Relaxed structures from a DFT study of F on O's site in amorphous In-Ga-Zn oxide (In:Ga:Zn = 1:1:2)

They can include metastable forms and reference structures, such as a clean host or a free molecule. Learned potentials proposed many of the starting structures, and made any amorphous part.

A periodic cell (FGa18In18O89Zn36, charge +1), relaxed in r2SCAN:
162
Lattice="12.8108 0 0 0 12.8108 0 0 0 12.8108" pbc="T T T"
Ga 1.442 0.173 0.04
O 10.611 0.233 0.092
Zn 0.2 4.38 0.191
O 6.683 5.172 0.233
O 11.866 5.956 0.28
Zn 7.199 7.059 0.52
O 3.785 9.073 0.487
Ga 3.184 3.168 0.569
In 4.191 11.255 0.649
O 2.447 1.531 0.731
Zn 1.83 8.502 0.705
O 8.836 10.229 0.739
O 2.012 4.61 0.757
Ga 9.277 12.028 0.921
O 5.056 0.42 0.954
O 11.996 2.726 1.016
Ga 6.677 12.592 1.415
Ga 11.406 9.842 1.452
Ga 10.403 3.547 1.581
O 4.409 6.014 1.567
O 0.583 12.49 1.603
O 7.257 2.92 1.784
Zn 4.672 8.018 1.901
In 11.639 0.745 1.963
In 5.87 4.439 2.018
O 4.242 3.172 2.128
Ga 2.645 5.69 2.122
Zn 11.423 6.495 2.083
O 6.684 7.951 2.09
O 10.706 8.289 2.139
O 0.419 9.454 2.076
O 6.09 10.916 2.122
Zn 3.665 0.917 2.248
Zn 7.658 9.708 2.172
O 2.123 7.437 2.285
O 10.751 11.423 2.288
O 8.252 12.743 2.325
O 10.124 5.099 2.47
O 3.349 11.616 2.51
O 10.087 2.194 2.788
In 1.41 11.115 2.979
In 8.071 1.829 3.325
F 7.076 5.495 3.41
O 12.802 6.324 3.475
Ga 0.737 8.111 3.527
O 2.368 4.682 3.649
Zn 4.867 10.852 3.609
O 4.803 8.714 3.829
O 3.046 1.468 4.038
Zn 3.669 3.293 4.018
Zn 10.152 8.312 3.97
O 8.355 9.137 4.009
O 11.912 0.581 4.056
Zn 9.305 5.037 4.164
Zn 10.389 11.944 4.186
In 6.734 7.75 4.272
O 6.349 1.014 4.358
Ga 0.709 4.884 4.353
O 1.948 9.34 4.382
O 12.61 3.284 4.618
In 1.009 1.26 4.714
O 9.195 0.581 4.822
Zn 10.708 1.946 4.798
O 1.327 12.031 4.801
O 12.157 8.406 4.867
O 8.443 3.489 4.962
O 9.82 6.651 5.026
Ga 3.438 8.462 5.048
Zn 4.566 0.722 5.175
O 4.345 11.57 5.303
O 4.954 3.801 5.372
Zn 6.807 4.326 5.397
O 10.291 10.419 5.385
O 3.011 6.778 5.462
Ga 7.545 0.289 5.604
O 6.353 6.221 5.772
Ga 8.442 9.947 5.835
Zn 4.463 5.652 5.875
O 7.298 11.364 5.884
O 6.82 8.88 6.126
O 0.576 5.42 6.184
In 11.566 6.633 6.154
Ga 11.764 9.658 6.212
In 2.393 10.982 6.187
Zn 5.568 10.491 6.498
O 1.194 1.914 6.636
O 3.736 9.388 6.667
O 10.66 2.245 6.785
In 12.497 3.43 6.798
Zn 8.763 2.696 6.919
O 4.248 1.255 7.038
O 0.387 10.455 6.971
O 7.437 1.306 7.106
Zn 2.091 6.252 7.144
Zn 4.313 3.187 7.312
Zn 6.834 7.371 7.299
O 11.187 8.303 7.369
O 3.651 4.983 7.594
O 11.146 5.17 7.624
O 8.912 9.898 7.728
Zn 2.42 1.116 7.888
O 7.995 4.062 8.087
O 2.323 11.881 8.213
Zn 9.356 5.381 8.336
O 5.655 11.306 8.285
In 5.898 0.752 8.419
O 8.458 7.111 8.474
Zn 3.849 8.622 8.459
Ga 0.497 11.387 8.547
Zn 11.19 1.418 8.565
O 2.28 7.476 8.591
Ga 9.786 8.486 8.554
O 5.487 7.564 8.694
O 12.482 2.964 8.806
O 5.398 2.814 8.967
O 12.015 12.574 8.978
Zn 4.437 5.899 9.08
In 7.682 10.909 9.052
Zn 4.003 11.519 9.434
O 2.513 2.09 9.516
Ga 6.844 3.777 9.518
O 7.429 0.012 9.745
In 12.086 4.829 9.664
O 6.145 5.377 10.144
O 0.293 10.411 10.12
O 4.706 0.342 10.249
O 10.048 5.034 10.224
O 0.07 6.604 10.2
In 7.101 7.325 10.212
O 10.484 8.418 10.235
O 3.692 9.663 10.172
Zn 0.852 2.226 10.271
Ga 1.836 7.034 10.342
O 10.332 1.594 10.402
O 7.599 9.33 10.364
Zn 4.127 2.231 10.498
O 9.64 11.354 10.634
Zn 9.487 3.256 10.726
O 3.338 6.087 10.727
O 7.61 2.869 10.918
Zn 12.296 8.571 10.892
Zn 8.895 0.375 10.978
In 11.638 11.803 11.042
Zn 1.964 10.181 11.068
O 12.665 3.56 11.308
Zn 6.19 12.506 11.339
O 0.228 0.619 11.533
Ga 4.808 9.148 11.63
O 1.388 8.363 11.656
In 9.301 9.487 11.653
O 5.713 7.575 11.863
Zn 11.56 1.957 11.995
O 4.319 3.467 11.987
In 4.859 5.527 11.993
O 8.588 7.302 12.027
O 5.552 10.771 11.965
In 10.077 5.902 12.134
O 2.436 11.547 12.312
O 11.475 9.93 12.406
O 7.699 12.765 12.601
O 9.571 3.874 12.742
Zn 7.593 3.373 12.76

A periodic cell (FGa18In18O89Zn36, charge +1), relaxed in HSE06:
162
Lattice="12.8108 0 0 0 12.8108 0 0 0 12.8108" pbc="T T T"
Ga 1.434 0.166 0.049
O 10.609 0.248 0.125
Zn 0.174 4.374 0.185
O 6.664 5.167 0.232
O 11.833 5.948 0.27
Zn 7.185 7.053 0.515
O 3.786 9.081 0.485
Ga 3.161 3.175 0.558
In 4.178 11.261 0.638
O 2.456 1.526 0.701
Zn 1.832 8.511 0.703
O 8.854 10.225 0.74
O 1.985 4.601 0.764
Ga 9.284 12.027 0.925
O 5.061 0.397 0.961
O 11.983 2.723 1.024
Ga 6.68 12.557 1.398
O 4.387 6.003 1.538
Ga 11.408 9.844 1.458
Ga 10.396 3.54 1.587
O 0.588 12.512 1.623
O 7.233 2.911 1.797
Zn 4.662 8.002 1.898
In 11.636 0.749 1.97
In 5.84 4.419 1.989
O 4.216 3.174 2.116
Ga 2.627 5.692 2.11
Zn 11.425 6.49 2.078
O 6.678 7.939 2.099
O 0.424 9.47 2.087
O 6.095 10.9 2.119
Zn 3.657 0.926 2.234
O 10.73 8.293 2.163
Zn 7.663 9.694 2.169
O 2.122 7.44 2.275
O 10.758 11.423 2.293
O 8.242 12.739 2.316
O 10.133 5.09 2.475
O 3.339 11.611 2.492
O 10.074 2.192 2.792
In 1.409 11.124 2.978
In 8.067 1.814 3.313
F 6.995 5.459 3.398
O 0.007 6.334 3.459
Ga 0.735 8.119 3.524
O 2.356 4.699 3.646
Zn 4.845 10.841 3.588
O 4.791 8.711 3.831
O 3.039 1.469 4.036
Zn 3.642 3.301 4.009
Zn 10.162 8.291 3.988
O 8.357 9.112 4.02
O 11.925 0.596 4.053
Zn 9.359 5.018 4.188
Zn 10.396 11.941 4.189
In 6.715 7.773 4.274
O 6.366 1.036 4.382
Ga 0.702 4.899 4.356
O 1.947 9.342 4.377
O 12.613 3.301 4.633
In 1.011 1.256 4.723
O 9.197 0.58 4.814
Zn 10.706 1.937 4.807
O 1.335 12.033 4.795
O 12.173 8.393 4.891
O 8.445 3.497 4.968
O 9.865 6.628 5.046
Ga 3.428 8.469 5.052
Zn 4.567 0.722 5.176
Zn 6.795 4.348 5.317
O 4.334 11.569 5.288
O 4.948 3.811 5.352
O 10.291 10.411 5.387
O 3.029 6.786 5.471
Ga 7.558 0.296 5.611
O 6.366 6.244 5.755
Ga 8.438 9.951 5.829
Zn 4.48 5.66 5.881
O 7.304 11.37 5.862
O 6.813 8.895 6.123
O 0.571 5.429 6.186
In 11.58 6.643 6.197
Ga 11.764 9.654 6.213
In 2.385 10.985 6.181
Zn 5.564 10.508 6.475
O 1.195 1.922 6.627
O 3.717 9.401 6.664
O 10.665 2.257 6.788
In 12.499 3.432 6.797
Zn 8.755 2.709 6.919
O 4.268 1.259 7.043
O 0.378 10.47 6.963
O 7.46 1.288 7.126
Zn 2.11 6.239 7.139
Zn 4.356 3.195 7.297
Zn 6.84 7.384 7.296
O 11.179 8.318 7.38
O 3.678 4.987 7.594
O 11.161 5.182 7.648
O 8.896 9.902 7.726
Zn 2.431 1.13 7.881
O 8.038 4.047 8.145
O 2.318 11.885 8.193
O 5.655 11.312 8.267
In 5.915 0.761 8.425
Zn 9.368 5.396 8.364
O 8.458 7.124 8.486
Zn 3.848 8.628 8.456
Ga 0.499 11.393 8.537
Zn 11.196 1.425 8.57
O 2.3 7.458 8.598
Ga 9.778 8.503 8.563
O 5.496 7.576 8.694
O 12.491 2.979 8.798
O 5.417 2.817 8.964
In 7.642 10.885 9.028
O 12.031 12.582 8.983
Zn 4.433 5.916 9.087
Zn 4.003 11.534 9.412
O 2.507 2.069 9.528
Ga 6.846 3.788 9.534
In 12.085 4.821 9.677
O 7.437 12.784 9.738
O 6.15 5.391 10.145
O 0.301 10.414 10.107
O 4.726 0.346 10.232
O 10.062 5.029 10.246
O 0.085 6.586 10.194
In 7.097 7.339 10.214
O 10.485 8.439 10.236
O 3.698 9.679 10.17
Zn 0.844 2.218 10.268
Ga 1.84 7.027 10.342
O 10.324 1.6 10.402
O 7.625 9.332 10.359
Zn 4.128 2.235 10.487
Zn 9.466 3.253 10.721
O 3.341 6.089 10.738
O 9.683 11.353 10.661
O 7.595 2.875 10.933
Zn 12.299 8.562 10.889
Zn 8.908 0.346 10.963
In 11.664 11.788 11.036
Zn 1.965 10.175 11.061
O 12.653 3.543 11.305
Zn 6.197 12.496 11.332
O 0.217 0.599 11.546
O 1.393 8.357 11.648
Ga 4.798 9.152 11.634
In 9.315 9.497 11.653
O 5.709 7.583 11.851
Zn 11.55 1.94 12.002
O 4.298 3.481 11.983
In 4.86 5.528 11.985
O 8.586 7.294 12.028
O 5.538 10.773 11.969
In 10.047 5.88 12.147
O 2.42 11.537 12.322
O 11.491 9.93 12.417
O 7.706 12.741 12.598
Zn 7.59 3.365 12.776
O 9.558 3.868 12.755

A periodic cell (FGa18In18O89Zn36, charge -1), relaxed in r2SCAN:
162
Lattice="12.8108 0 0 0 12.8108 0 0 0 12.8108" pbc="T T T"
Ga 1.415 0.146 0.012
O 10.627 0.123 0.04
Zn 7.563 3.255 0.058
O 9.516 3.904 0.057
Zn 0.146 4.349 0.222
O 11.85 5.957 0.341
O 6.68 5.04 0.377
Ga 3.109 3.192 0.521
O 3.773 9.148 0.453
Zn 7.152 6.973 0.597
O 8.747 10.227 0.649
In 4.266 11.309 0.628
O 4.99 0.51 0.696
O 2.315 1.572 0.696
Zn 1.837 8.586 0.724
O 1.947 4.638 0.777
Ga 9.162 12.022 0.753
O 12.022 2.654 1
Ga 6.677 0.322 1.395
O 4.378 6.022 1.407
Ga 11.429 9.795 1.474
O 0.493 12.395 1.515
Ga 10.478 3.482 1.636
O 7.053 2.268 1.654
Zn 4.52 8.021 1.913
O 6.508 8.125 1.939
Zn 7.37 9.902 1.944
In 11.541 0.607 2.021
O 4.196 3.112 2.023
Zn 3.653 1.004 2.131
Ga 2.66 5.743 2.073
O 0.461 9.461 2.1
O 5.976 11.225 2.079
In 5.923 4.37 2.249
Zn 11.466 6.465 2.192
O 10.748 8.262 2.227
O 2.298 7.545 2.307
O 10.716 11.33 2.279
O 8.269 12.589 2.314
O 3.308 11.746 2.445
O 9.986 2.007 2.569
O 10.428 4.925 2.707
In 1.4 11.193 2.983
F 8.044 6.414 3.222
In 8.14 1.842 3.422
O 0.192 6.376 3.425
Ga 0.836 8.166 3.574
Zn 4.816 10.981 3.579
O 2.542 4.821 3.664
Zn 9.363 11.402 3.698
O 4.824 8.829 3.834
O 8.286 9.533 3.799
Zn 3.754 3.341 3.946
O 12.072 0.709 4.019
O 3.115 1.516 4.008
Zn 9.996 8.391 3.983
In 6.79 7.891 4.114
Zn 9.31 5.16 4.235
O 6.366 0.979 4.365
Ga 0.897 5.001 4.423
O 2.038 9.428 4.401
In 1.111 1.375 4.681
O 0.099 3.376 4.663
Zn 6.602 4.364 4.741
O 9.115 0.303 4.793
O 1.41 12.112 4.795
O 8.389 3.529 4.93
O 12.352 8.386 4.972
O 9.914 6.769 5.111
Ga 3.51 8.507 5.074
Zn 4.546 0.769 5.183
Zn 10.77 1.156 5.241
O 10.22 10.184 5.321
O 4.36 11.607 5.323
O 4.872 3.722 5.484
O 6.334 6.223 5.521
O 3.062 6.841 5.53
Ga 7.471 0.252 5.665
Zn 4.48 5.622 5.876
Ga 8.461 9.935 5.985
O 6.973 8.793 6.065
O 7.289 11.339 6.074
O 0.635 5.487 6.249
In 11.65 6.68 6.211
Ga 11.77 9.647 6.204
In 2.384 11.004 6.191
Zn 5.546 10.501 6.526
O 1.057 1.757 6.695
O 3.79 9.427 6.704
O 10.593 2.162 6.846
Zn 8.655 2.803 6.825
In 12.471 3.4 6.753
O 0.343 10.546 6.947
O 4.226 1.222 7.071
O 7.427 1.32 7.12
Zn 2.142 6.297 7.207
Zn 6.867 7.208 7.158
Zn 4.344 3.184 7.34
O 11.242 8.335 7.446
O 3.659 5 7.634
O 11.169 5.151 7.621
O 8.957 9.932 7.832
Zn 2.392 1.091 7.89
O 8.102 3.993 8.248
O 2.301 11.853 8.25
O 5.643 11.27 8.338
In 5.873 0.729 8.427
Zn 9.402 5.367 8.384
O 8.47 7.079 8.44
Zn 3.919 8.587 8.473
Zn 11.182 1.432 8.634
O 5.542 7.471 8.595
O 2.283 7.55 8.628
Ga 9.793 8.458 8.577
Ga 0.463 11.396 8.566
O 12.473 2.973 8.786
O 5.415 2.796 8.991
O 11.928 12.532 8.996
Zn 4.47 5.841 9.136
In 7.666 10.902 9.139
O 2.493 2.111 9.487
Zn 3.985 11.493 9.467
Ga 6.865 3.725 9.59
In 12.108 4.825 9.676
O 7.392 0.025 9.759
O 0.274 10.399 10.136
O 4.669 0.338 10.241
O 6.16 5.327 10.209
O 0.107 6.595 10.21
In 7.085 7.27 10.184
O 3.708 9.63 10.18
Zn 0.843 2.222 10.268
O 10.088 5.048 10.29
O 10.481 8.347 10.263
O 7.609 9.252 10.345
O 10.332 1.636 10.446
Ga 1.87 7.049 10.367
Zn 4.095 2.217 10.49
O 9.57 11.334 10.665
Zn 9.483 3.296 10.822
O 3.37 6.109 10.752
Zn 8.872 0.437 10.927
Zn 12.298 8.535 10.915
O 7.624 2.82 10.994
Zn 1.971 10.177 11.067
In 11.59 11.762 11.07
O 12.667 3.55 11.311
Zn 6.134 12.562 11.393
O 0.222 0.586 11.478
Ga 4.831 9.135 11.646
O 1.385 8.367 11.681
In 9.284 9.406 11.654
O 5.714 7.543 11.832
O 4.22 3.487 11.923
O 5.613 10.753 11.918
Zn 11.583 1.898 12.027
In 4.854 5.508 12.095
O 8.544 7.252 12.08
In 10.061 5.899 12.211
O 2.474 11.57 12.266
O 11.457 9.85 12.422
O 7.709 0.089 12.572

A periodic cell (FGa18In18O89Zn36, charge -1), relaxed in HSE06:
162
Lattice="12.8108 0 0 0 12.8108 0 0 0 12.8108" pbc="T T T"
Ga 1.415 0.142 0.022
O 10.632 0.113 0.051
Zn 7.542 3.255 0.067
O 9.497 3.896 0.066
Zn 0.129 4.341 0.216
O 11.815 5.94 0.333
O 6.657 5.043 0.378
Ga 3.101 3.2 0.518
O 3.773 9.155 0.452
Zn 7.14 6.979 0.581
O 8.752 10.222 0.641
In 4.267 11.314 0.626
O 4.997 0.498 0.702
O 2.325 1.572 0.676
Zn 1.839 8.595 0.726
O 1.929 4.63 0.784
Ga 9.168 12.014 0.756
O 12.003 2.648 0.999
Ga 6.685 0.311 1.387
O 4.355 6.02 1.388
Ga 11.435 9.795 1.481
O 0.497 12.413 1.53
Ga 10.464 3.468 1.637
O 7.053 2.245 1.658
Zn 4.515 8.013 1.91
O 6.502 8.113 1.946
Zn 7.369 9.894 1.939
In 11.537 0.605 2.024
O 4.186 3.123 2.015
Zn 3.649 1.013 2.121
Ga 2.643 5.744 2.068
O 0.468 9.477 2.111
O 5.971 11.217 2.07
In 5.896 4.391 2.243
Zn 11.47 6.454 2.189
O 10.775 8.264 2.244
O 2.293 7.544 2.3
O 10.722 11.328 2.281
O 8.266 12.572 2.31
O 3.302 11.741 2.434
O 9.973 1.994 2.568
O 10.428 4.912 2.699
In 1.402 11.204 2.98
F 8.054 6.429 3.253
In 8.131 1.834 3.418
O 0.201 6.384 3.418
Ga 0.83 8.174 3.576
Zn 4.8 10.967 3.565
O 2.526 4.829 3.66
Zn 9.359 11.391 3.693
O 4.823 8.824 3.841
O 8.288 9.519 3.793
Zn 3.733 3.346 3.939
O 12.084 0.744 4.008
O 3.106 1.517 4.007
Zn 9.987 8.371 3.985
In 6.784 7.897 4.117
Zn 9.328 5.149 4.236
O 6.379 0.989 4.386
Ga 0.888 5.012 4.428
O 2.039 9.427 4.4
In 1.112 1.375 4.69
O 0.106 3.388 4.686
Zn 6.601 4.371 4.735
O 9.118 0.302 4.787
O 1.403 12.111 4.789
O 8.383 3.522 4.923
O 12.373 8.376 4.999
O 9.95 6.748 5.115
Ga 3.506 8.512 5.077
Zn 4.545 0.769 5.184
Zn 10.765 1.164 5.228
O 10.214 10.168 5.328
O 4.341 11.608 5.31
O 4.868 3.726 5.47
O 6.337 6.234 5.521
O 3.076 6.849 5.537
Ga 7.485 0.252 5.668
Zn 4.49 5.625 5.874
Ga 8.459 9.937 5.989
O 7.285 11.335 6.037
O 6.985 8.791 6.057
In 11.655 6.686 6.24
Ga 11.766 9.639 6.206
In 2.368 11.001 6.18
O 0.629 5.498 6.251
Zn 5.535 10.527 6.511
O 1.073 1.771 6.69
O 3.777 9.441 6.7
O 10.607 2.169 6.84
Zn 8.657 2.804 6.827
In 12.48 3.401 6.759
O 0.33 10.553 6.944
O 4.251 1.222 7.079
O 7.452 1.298 7.135
Zn 2.155 6.287 7.201
Zn 6.868 7.22 7.16
Zn 4.372 3.189 7.328
O 11.226 8.341 7.451
O 3.679 5.003 7.635
O 11.179 5.16 7.642
O 8.941 9.939 7.837
Zn 2.408 1.093 7.884
O 2.296 11.851 8.229
O 8.111 3.997 8.255
O 5.655 11.279 8.326
In 5.895 0.742 8.436
Zn 9.407 5.375 8.404
O 8.469 7.087 8.454
Zn 3.909 8.597 8.47
Zn 11.186 1.435 8.635
O 2.295 7.531 8.636
O 5.543 7.488 8.599
Ga 9.784 8.472 8.586
Ga 0.463 11.398 8.56
O 12.478 2.985 8.781
O 5.432 2.802 8.985
O 11.944 12.539 9.003
Zn 4.463 5.862 9.141
In 7.644 10.887 9.133
Zn 3.993 11.507 9.447
O 2.491 2.093 9.494
Ga 6.866 3.745 9.589
In 12.102 4.817 9.687
O 7.403 12.809 9.758
O 0.279 10.405 10.131
O 4.691 0.345 10.227
O 6.162 5.345 10.205
O 0.117 6.574 10.211
In 7.075 7.286 10.182
O 3.709 9.647 10.176
Zn 0.839 2.216 10.264
O 10.094 5.034 10.305
O 10.483 8.363 10.263
O 7.63 9.254 10.344
O 10.325 1.637 10.447
Ga 1.869 7.043 10.371
Zn 4.099 2.225 10.477
O 9.605 11.323 10.675
Zn 9.465 3.284 10.83
O 3.37 6.113 10.762
Zn 8.894 0.398 10.922
Zn 12.301 8.532 10.916
O 7.604 2.844 10.997
Zn 1.971 10.176 11.068
In 11.608 11.753 11.071
O 12.662 3.539 11.306
Zn 6.144 12.556 11.39
O 0.222 0.569 11.488
Ga 4.816 9.142 11.647
O 1.389 8.364 11.677
In 9.297 9.41 11.653
O 5.706 7.553 11.82
O 4.202 3.5 11.918
O 5.598 10.755 11.914
Zn 11.585 1.881 12.028
In 4.85 5.509 12.087
O 8.546 7.244 12.077
In 10.032 5.874 12.219
O 2.468 11.563 12.282
O 11.468 9.848 12.432
O 7.719 0.079 12.571

A periodic cell (Ga18In18O90Zn36), relaxed in r2SCAN:
162
Lattice="12.8108 0 0 0 12.8108 0 0 0 12.8108" pbc="T T T"
Ga 1.459 0.219 0.04
O 10.615 0.259 0.09
Zn 0.23 4.375 0.189
O 6.719 5.196 0.22
O 11.9 5.958 0.272
Zn 7.231 7.087 0.502
O 3.779 9.103 0.464
Ga 3.264 3.187 0.577
In 4.21 11.274 0.636
O 2.478 1.567 0.74
O 2.047 4.607 0.731
Zn 1.831 8.522 0.697
O 8.858 10.25 0.732
O 5.059 0.449 0.948
Ga 9.279 12.052 0.91
O 12.013 2.738 1.016
Ga 11.41 9.859 1.44
Ga 6.684 12.639 1.423
O 4.411 6.074 1.483
Ga 10.409 3.546 1.576
O 0.607 12.53 1.606
O 7.27 2.943 1.795
Zn 4.701 8.053 1.865
In 11.646 0.76 1.963
O 6.682 8.016 2.021
O 4.332 3.28 2.111
In 5.984 4.58 2.1
Ga 2.675 5.706 2.08
Zn 11.451 6.492 2.078
O 10.73 8.293 2.113
O 0.428 9.479 2.065
O 6.096 10.955 2.11
Zn 3.668 0.907 2.25
Zn 7.658 9.732 2.164
O 2.089 7.434 2.262
O 10.766 11.44 2.28
O 8.267 12.779 2.314
O 10.096 5.133 2.381
O 3.363 11.617 2.499
O 10.104 2.205 2.793
In 1.42 11.129 2.968
In 8.075 1.87 3.342
O 7.095 5.589 3.53
O 12.789 6.33 3.503
Ga 0.738 8.121 3.518
O 2.391 4.707 3.613
Zn 4.883 10.833 3.601
O 4.818 8.693 3.814
Zn 10.142 8.315 3.933
O 3.058 1.492 4.013
Zn 3.706 3.319 3.974
Zn 9.069 5.154 3.989
O 8.343 9.119 3.979
O 11.915 0.59 4.059
In 6.757 7.631 4.239
Zn 10.394 11.954 4.18
O 6.343 0.993 4.33
Ga 0.746 4.894 4.344
O 1.964 9.345 4.37
O 12.663 3.284 4.598
In 1.018 1.283 4.699
O 9.197 0.58 4.816
Zn 10.701 1.959 4.795
O 12.157 8.426 4.838
O 1.347 12.051 4.786
O 8.424 3.479 4.949
O 9.806 6.654 4.967
Ga 3.454 8.448 5.032
Zn 4.566 0.727 5.162
Zn 6.767 4.425 5.23
O 4.343 11.569 5.287
O 4.919 3.799 5.389
O 10.281 10.422 5.365
O 2.984 6.779 5.468
Ga 7.541 0.28 5.58
Ga 8.425 9.925 5.79
O 7.291 11.352 5.844
Zn 4.435 5.654 5.928
O 6.287 6.212 5.935
In 11.54 6.617 6.092
O 6.818 8.862 6.079
O 0.574 5.423 6.174
Ga 11.755 9.658 6.19
In 2.393 10.973 6.167
Zn 5.573 10.476 6.469
O 1.186 1.909 6.633
O 3.743 9.383 6.653
O 10.659 2.269 6.768
In 12.498 3.442 6.783
Zn 8.727 2.732 6.857
O 4.247 1.251 7.028
O 0.371 10.471 6.953
O 7.442 1.292 7.085
Zn 2.071 6.263 7.159
Zn 4.332 3.199 7.285
Zn 6.82 7.42 7.331
O 11.176 8.291 7.326
O 3.611 4.98 7.64
O 11.153 5.195 7.617
O 8.898 9.895 7.697
Zn 2.424 1.122 7.874
O 8.12 3.972 8.232
O 2.327 11.879 8.188
Zn 9.37 5.4 8.346
O 5.66 11.303 8.259
In 5.905 0.756 8.396
Zn 11.18 1.446 8.546
O 8.466 7.122 8.481
Ga 9.793 8.497 8.527
Zn 3.847 8.637 8.454
Ga 0.497 11.408 8.527
O 2.272 7.505 8.591
O 5.486 7.606 8.742
O 12.483 2.99 8.795
O 5.404 2.82 8.945
In 7.682 10.909 9.03
O 12.03 12.609 8.97
Zn 4.453 5.913 9.087
Zn 4.007 11.532 9.408
O 2.505 2.058 9.523
Ga 6.839 3.768 9.546
O 7.435 0.011 9.727
In 12.087 4.853 9.661
O 6.156 5.384 10.14
O 0.304 10.443 10.109
O 4.719 0.349 10.228
O 10.063 5.064 10.246
O 0.085 6.624 10.197
In 7.125 7.33 10.223
O 10.509 8.482 10.197
O 3.688 9.69 10.164
Zn 0.843 2.241 10.261
Ga 1.849 7.054 10.345
O 10.327 1.62 10.383
O 7.624 9.342 10.357
Zn 4.129 2.239 10.476
O 9.655 11.385 10.634
Zn 9.444 3.28 10.657
O 3.358 6.125 10.739
O 7.585 2.839 10.947
Zn 12.309 8.59 10.872
Zn 8.893 0.4 10.965
In 11.651 11.833 11.036
Zn 1.969 10.217 11.069
O 12.667 3.575 11.3
Zn 6.201 12.516 11.324
O 0.228 0.649 11.543
O 1.393 8.395 11.646
Ga 4.812 9.16 11.61
In 9.325 9.507 11.641
O 5.729 7.598 11.85
O 4.34 3.481 11.949
O 5.561 10.782 11.946
Zn 11.535 1.994 11.987
In 4.871 5.549 12.021
O 8.632 7.312 12.012
In 10.075 5.862 12.189
O 2.449 11.59 12.305
O 11.493 9.954 12.396
O 7.698 12.781 12.594
O 9.587 3.823 12.719
Zn 7.582 3.362 12.777
